Relaxed structures: P63/mmc Re(10-11) on I41/amd ZrSiO4(110)

6 cells of Re(10-11) on 3 of ZrSiO4(110), with [1-210] along [1-1-1]; the film is strained by +0.9% and −0.1% in the plane and −0.1% along its normal. The learned potential PET-MAD placed the film on the substrate, for up to three pairs of terminations. DFT then relaxed up to 6 Å on each side of the interface, with the rest of the substrate held and the rest of the film rigid, and the same atoms of each slab alone.

The interface (O96Re72Si24Zr24), relaxed in r2SCAN+rVV10:
216
Lattice="5.5484 0 0 -1.398 15.1266 0 0 0 44.8" pbc="T T F"
O 4.196 1.093 7.166
O 4.6 3.938 7.152
O 1.88 6.136 7.166
O 2.284 8.98 7.152
O -0.435 11.178 7.166
O -0.031 14.023 7.152
Si 4.391 2.52 7.955
Si 2.075 7.562 7.955
Si -0.24 12.604 7.955
Zr 0.456 5.04 8.197
Zr 3.689 10.082 8.197
Zr 1.373 15.125 8.197
O 3.038 2.237 8.897
O 0.185 2.816 8.912
O 0.722 7.279 8.897
O 3.418 7.858 8.912
O 3.955 12.321 8.897
O 1.102 12.901 8.912
O 1.321 0.418 9.598
O 1.903 4.628 9.607
O 4.554 5.46 9.598
O -0.412 9.671 9.607
O 2.239 10.502 9.598
O 2.821 14.713 9.607
Zr 1.616 2.522 10.426
Zr -0.699 7.564 10.426
Zr 2.534 12.606 10.426
Si 5.547 0.001 10.454
Si 3.232 5.043 10.454
Si 0.916 10.085 10.454
O 5.413 1.362 11.314
O 3.372 3.679 11.309
O 3.097 6.404 11.314
O 1.057 8.722 11.309
O 0.782 11.446 11.314
O -1.258 13.764 11.309
O 2.636 1.364 11.906
O 0.598 3.677 11.909
O 0.321 6.406 11.906
O 3.831 8.719 11.909
O 3.554 11.449 11.906
O 1.516 13.761 11.909
Si 2.774 0 12.774
Zr 4.391 2.521 12.774
Si 0.459 5.042 12.774
Zr 2.075 7.563 12.774
Si 3.692 10.084 12.774
Zr -0.24 12.605 12.774
O 4.078 0.438 13.636
O 4.703 4.604 13.636
O 1.763 5.481 13.636
O 2.387 9.646 13.636
O -0.552 10.523 13.636
O 0.072 14.688 13.636
O 0.312 2.083 14.248
O 2.921 2.959 14.248
O 3.545 7.125 14.248
O 0.605 8.002 14.248
O 1.23 12.167 14.248
O 3.838 13.044 14.248
Zr 0 0 15.11
Si 1.616 2.521 15.11
Zr 3.233 5.042 15.11
Si -0.699 7.563 15.11
Zr 0.918 10.084 15.11
Si 2.534 12.605 15.11
O 1.762 1.153 15.971
O 1.471 3.889 15.971
O -0.553 6.195 15.971
O 4.704 8.932 15.971
O 2.68 11.237 15.971
O 2.388 13.974 15.971
O 4.537 1.153 16.584
O 4.245 3.889 16.584
O 2.221 6.195 16.584
O 1.929 8.932 16.584
O -0.094 11.237 16.584
O -0.386 13.974 16.584
Zr 2.774 0 17.445
Si 4.391 2.521 17.445
Zr 0.459 5.042 17.445
Si 2.075 7.563 17.445
Zr 3.692 10.084 17.445
Si -0.24 12.605 17.445
O 3.086 2.083 18.307
O 0.147 2.959 18.307
O 0.771 7.125 18.307
O 3.38 8.002 18.307
O 4.004 12.167 18.307
O 1.064 13.044 18.307
O 1.304 0.438 18.919
O 1.929 4.604 18.919
O 4.537 5.481 18.919
O -0.387 9.646 18.919
O 2.222 10.523 18.919
O 2.846 14.688 18.919
Si 0 0 19.781
Zr 1.616 2.521 19.781
Si 3.233 5.042 19.781
Zr -0.699 7.563 19.781
Si 0.918 10.084 19.781
Zr 2.534 12.605 19.781
O 5.387 1.375 20.63
O 3.376 3.675 20.636
O 3.09 6.406 20.646
O 1.072 8.722 20.647
O 0.772 11.452 20.635
O -1.251 13.757 20.64
O 1.529 13.766 21.245
O 2.59 1.373 21.261
O 0.611 3.683 21.271
O 0.313 6.405 21.27
O 3.85 8.72 21.261
O 3.551 11.442 21.267
Si 2.762 0.002 22.11
Zr 4.363 2.534 22.11
Si 0.459 5.043 22.148
Zr 2.093 7.563 22.12
Si 3.714 10.08 22.139
Zr -0.228 12.593 22.104
O 4.071 0.471 22.941
O 4.696 4.587 23.001
O 1.748 5.506 23.031
O 2.447 9.625 23.039
O -0.552 10.526 23.019
O 0.073 14.656 22.974
O 0.627 8.024 23.55
O 1.292 12.111 23.509
O 0.263 2.085 23.561
O 2.874 2.985 23.613
O 3.558 7.151 23.616
O 3.908 12.99 23.618
Si 1.565 2.499 24.436
Si -0.632 7.514 24.422
Si 2.537 12.621 24.403
Zr 4.132 15.115 24.404
Zr 3.238 5.065 24.5
Zr 0.962 10.107 24.457
O 2.302 14.102 25.023
O 1.632 1.08 25.239
O -0.471 6.104 25.209
O 1.316 3.835 25.369
O -0.667 8.866 25.396
O 2.606 11.332 25.432
Re -0.256 3.539 26.997
Re 2.679 3.662 27.034
Re 0.979 8.613 27.029
Re 3.517 8.623 26.991
Re 2.512 14.066 27.042
Re -0.264 13.518 27.1
Re 1.124 11.428 27.182
Re 1.195 1.111 27.295
Re -0.398 6.232 27.308
Re 3.903 1.462 27.449
Re 2.389 6.426 27.405
Re 3.773 11.438 27.364
Re 1.095 4.826 29.035
Re -0.375 9.921 28.958
Re 3.882 4.786 29.082
Re 2.4 9.814 29.057
Re 1.103 14.881 29.118
Re 3.899 14.87 29.129
Re 3.814 7.545 29.336
Re 2.487 12.542 29.33
Re 2.49 2.496 29.403
Re 5.312 2.487 29.378
Re 0.999 7.535 29.417
Re -0.301 12.573 29.411
Re 1.099 0.881 31.198
Re 3.871 0.873 31.18
Re -0.32 5.916 31.178
Re 2.455 5.926 31.158
Re 1.06 10.95 31.161
Re 3.82 10.958 31.153
Re 1.081 3.614 31.514
Re 3.859 3.575 31.513
Re -0.342 8.65 31.491
Re 2.447 8.626 31.504
Re 1.072 13.672 31.523
Re 3.849 13.67 31.521
Re 2.465 2.024 33.241
Re 5.239 2.024 33.241
Re 1.074 7.066 33.241
Re 3.848 7.066 33.241
Re -0.317 12.109 33.241
Re 2.457 12.109 33.241
Re -0.313 4.745 33.596
Re 2.462 4.745 33.596
Re 1.071 9.787 33.596
Re 3.845 9.787 33.596
Re -0.32 14.829 33.596
Re 2.454 14.829 33.596
Re 1.076 3.127 35.395
Re 3.85 3.127 35.395
Re -0.314 8.169 35.395
Re 2.46 8.169 35.395
Re 1.069 13.211 35.395
Re 3.843 13.211 35.395
Re 2.465 0.799 35.721
Re 5.239 0.799 35.721
Re 1.074 5.841 35.721
Re 3.848 5.841 35.721
Re -0.317 10.883 35.721
Re 2.458 10.883 35.721
Re -0.308 4.273 37.401
Re 2.466 4.273 37.401
Re 1.076 9.315 37.401
Re 3.85 9.315 37.401
Re -0.315 14.357 37.401
Re 2.459 14.357 37.401
Re 1.074 1.958 37.686
Re 3.848 1.958 37.686
Re -0.317 7 37.686
Re 2.457 7 37.686
Re 1.067 12.042 37.686
Re 3.841 12.042 37.686

The strained slab of P63/mmc Re(10-11) alone (Re72), relaxed in r2SCAN+rVV10:
72
Lattice="5.5484 0 0 -1.398 15.1266 0 0 0 24" pbc="T T F"
Re -0.308 3.412 6.691
Re 2.452 3.821 6.664
Re 1.074 8.452 6.691
Re 3.833 8.862 6.663
Re 2.459 13.496 6.691
Re -0.326 13.905 6.664
Re 1.193 1.311 6.944
Re 2.577 6.354 6.945
Re 3.96 11.394 6.943
Re 3.807 1.343 6.979
Re -0.358 6.381 6.978
Re 1.026 11.429 6.979
Re 1.077 4.789 8.684
Re 3.89 4.753 8.731
Re -0.276 9.796 8.73
Re 2.46 9.831 8.683
Re 1.109 14.837 8.73
Re 3.844 14.874 8.684
Re 2.482 2.479 8.995
Re 5.267 2.481 9.015
Re 1.102 7.523 9.014
Re 3.866 7.521 8.995
Re -0.299 12.563 8.995
Re 2.487 12.565 9.014
Re 1.098 0.833 10.804
Re 3.863 0.86 10.803
Re -0.302 5.902 10.803
Re 2.481 5.875 10.804
Re 1.081 10.944 10.803
Re 3.865 10.917 10.803
Re 1.088 3.575 11.138
Re 3.87 3.577 11.145
Re -0.295 8.619 11.144
Re 2.471 8.617 11.137
Re 1.089 13.661 11.145
Re 3.855 13.659 11.138
Re 2.482 2.003 12.873
Re 5.257 2.003 12.873
Re 1.092 7.045 12.873
Re 3.866 7.045 12.873
Re -0.299 12.087 12.873
Re 2.475 12.087 12.873
Re -0.295 4.723 13.227
Re 2.479 4.723 13.227
Re 1.089 9.765 13.227
Re 3.863 9.765 13.227
Re -0.302 14.808 13.227
Re 2.472 14.808 13.227
Re 1.094 3.105 15.027
Re 3.869 3.105 15.027
Re -0.296 8.147 15.027
Re 2.478 8.147 15.027
Re 1.087 13.19 15.027
Re 3.861 13.19 15.027
Re 2.483 0.778 15.352
Re 5.257 0.778 15.352
Re 1.092 5.82 15.352
Re 3.866 5.82 15.352
Re -0.299 10.862 15.352
Re 2.476 10.862 15.352
Re -0.29 4.251 17.033
Re 2.484 4.251 17.033
Re 1.094 9.293 17.033
Re 3.868 9.293 17.033
Re -0.297 14.336 17.033
Re 2.477 14.336 17.033
Re 1.092 1.937 17.318
Re 3.866 1.937 17.318
Re -0.299 6.979 17.318
Re 2.475 6.979 17.318
Re 1.085 12.021 17.318
Re 3.859 12.021 17.318
